Crystal record: Ba4TiSn2RuO12 (R-3m)

This crystal was built from Ba4HfRu3O12 (R-3m; itself a constructed crystal) by replacing 66.7% of the Ru by Sn in an ordered pattern, then replacing Hf by Ti.

r2SCAN: meta-GGA DFT (VASP), gave the structure
HSE06: hybrid DFT (VASP), at the r2SCAN geometry
PBEsol: plane-wave DFT (VASP), relaxed for itself

Computing times, on virtual CPUs of a shared AMD EPYC server
Method | k-points | One run
r2SCAN (VASP) | 4×4×4 | not given
r2SCAN (GPAW) | 4×4×4 | 1.8 h on 8 CPUs
PBEsol (VASP) | 4×4×4 | not given
HSE06 (VASP) | 2×2×2 | not given
HSEsol (VASP) | 2×2×2 | not given
One run is the wall time to compute the 20-atom cell from scratch, at fixed geometry with those k-points, plus any analysis of its bands, orbitals and charges, which differs between methods.

The spins were started parallel, and another order may lie lower.

The crystal is trigonal, R-3m (No. 166, hexagonal axes), with a = 5.832 Å, c = 29.230 Å. Its sites are O 18h (0.0248, 0.5124, 0.1232), 18h (0.1604, 0.3208, 0.0385); Ru 3b (0, 0, 1/2); Sn 6c (0, 0, 0.4069); Ba 6c (0, 0, 0.1307), 6c (0, 0, 0.2852); Ti 3a (0, 0, 0). Ru has 6 O at 2.01 Å.

At 0 K, the machine-learned potential MACE-MPA-0+D3(BJ) finds it unstable, with imaginary vibration at the zone centre (down to 36i cm⁻¹).

Band gap (eV): r2SCAN gives 0.81, HSE06 gives 2.29, PBEsol gives 0.33
Formation energy (eV/atom): r2SCAN gives −2.592, PBEsol gives −2.416
Spin moment per atom (μB): r2SCAN gives 0.10, HSE06 gives 0.10, PBEsol gives 0.10
Volume per atom (Å³): r2SCAN gives 14.35, PBEsol gives 14.11
Harmonic-mean hole mass (m_e): r2SCAN gives 3.29, PBEsol gives 2.62

In r2SCAN the valence edge is mainly Ru d; the conduction edge is mainly Ru d. In GPAW, r2SCAN gives a band gap of 0.73 eV. PBEsol+DMFT in the program w2dynamics has no result, as its self-consistent loop didn't settle.